Relaxed surfaces of Au3Pd4 (C2/m)

Miller indices refer to the conventional cell with roughly a = 8.9 Å, b = 4.0 Å, c = 6.3 Å, beta = 98.1°. A slab's termination, or an adsorbate's site, needn't be the most stable one. Unless it was free, the lattice is the bulk crystal's, which may come from another functional.

A (112) slab (15 Au and 20 Pd atoms), relaxed in r2SCAN:
35
Lattice="4.9029 0 0 2.4351 9.8825 0 0 0 23.5547" pbc="T T F"
Au 0.79 1.383 7.108
Au 3.242 5.595 7.112
Au 5.68 9.843 7.095
Pd 3.253 2.798 7.191
Pd 5.694 4.205 7.194
Pd 5.7 7.018 7.18
Pd 3.244 8.436 7.17
Pd 1.631 0.001 9.472
Pd 4.071 1.406 9.47
Au 1.619 2.805 9.471
Pd 4.076 4.216 9.47
Pd 1.624 5.623 9.466
Au 4.065 7.042 9.465
Au 6.513 8.469 9.471
Au 0 0 11.777
Pd 2.456 1.397 11.764
Pd 4.896 2.813 11.767
Au 2.446 4.229 11.778
Au 4.893 5.653 11.776
Pd 2.442 7.07 11.788
Pd 4.882 8.485 11.791
Pd 3.272 -0.001 14.083
Au 0.826 1.414 14.084
Au 3.273 2.84 14.09
Pd 5.714 4.259 14.089
Pd 3.262 5.667 14.084
Au 5.719 7.078 14.084
Pd 3.267 8.476 14.084
Pd 4.094 1.446 16.385
Pd 1.638 2.864 16.374
Au 4.096 4.287 16.442
Pd 1.644 5.677 16.361
Pd 4.085 7.084 16.364
Au 6.548 8.499 16.447
Au 1.658 0.04 16.459

A (31-1) slab (15 Au and 20 Pd atoms), relaxed in r2SCAN:
35
Lattice="7.4642 0 0 -3.7051 6.5079 0 0 0 23.5288" pbc="T T F"
Au -0.559 1.537 7.095
Au 2.123 2.468 7.1
Au 2.673 5.262 7.114
Pd 4.248 0.603 7.187
Pd 4.791 3.414 7.178
Pd -0.017 4.34 7.176
Pd -2.11 6.191 7.191
Pd 1.611 4.042 9.447
Pd 5.866 0.295 9.463
Pd 1.053 1.23 9.455
Au 3.722 2.161 9.468
Au -1.066 3.094 9.459
Pd 4.264 4.968 9.457
Au -0.521 5.885 9.48
Pd 1.09 5.589 11.75
Au 0 0 11.764
Pd 2.669 0.919 11.779
Pd 5.342 1.847 11.764
Au 0.547 2.786 11.762
Au 3.212 3.722 11.767
Pd -1.583 4.661 11.765
Au 4.28 0.623 14.049
Pd -0.504 1.54 14.071
Pd 2.148 2.466 14.082
Au 4.826 3.414 14.07
Au 0.037 4.347 14.06
Pd 2.706 5.278 14.074
Pd -2.107 6.213 14.065
Pd 5.869 0.317 16.338
Pd -0.489 5.905 16.342
Au 1.086 1.245 16.415
Pd 3.776 2.168 16.353
Pd -1.032 3.093 16.35
Au 1.637 4.04 16.428
Au 4.319 4.97 16.433

A (001) slab (6 Au and 8 Pd atoms), relaxed in r2SCAN:
14
Lattice="3.9797 0 0 -1.9898 4.481 0 0 0 25.9424" pbc="T T F"
Au 1.99 3.56 7.256
Pd 1.99 0.859 8.036
Pd 0 2.628 8.9
Au 0 0.01 9.859
Pd 1.99 1.824 10.706
Pd 0 3.588 11.614
Au 0 0.909 12.52
Au 1.99 2.702 13.422
Pd 1.99 0.023 14.329
Pd 0 1.787 15.236
Au 1.99 3.601 16.083
Pd 1.99 0.983 17.043
Pd 0 2.752 17.906
Au 0 0.051 18.686

A (111) slab (12 Au and 16 Pd atoms), relaxed in r2SCAN with the first 10 atoms held:
28
Lattice="4.9029 0 0 0.82 7.4436 0 0 0 26.1196" pbc="T T F"
Pd 4.112 2.823 11.096
Au 1.663 1.471 11.528
Au 4.118 0.123 11.963
Pd 2.488 6.215 12.395
Pd 4.951 4.873 12.839
Au 2.493 3.544 13.281
Pd 4.938 2.215 13.723
Pd 2.497 0.873 14.166
Au 0.867 6.965 14.598
Au 3.323 5.617 15.034
Au 0.801 7.271 7.276
Pd 3.25 6.032 7.686
Pd 0.816 4.696 8.077
Au 3.261 3.377 8.399
Au 0.81 2.04 8.776
Pd 3.248 0.754 9.297
Pd 1.671 6.832 9.831
Au 4.118 5.485 10.238
Pd 1.658 4.132 10.653
Pd 0.861 4.288 15.482
Pd 3.319 2.933 15.891
Au 0.88 1.6 16.288
Pd 3.368 0.224 16.827
Pd 1.719 6.375 17.288
Au 4.169 5.076 17.754
Au 1.719 3.744 18.144
Pd 4.169 2.366 18.413
Pd 1.727 1.098 18.778
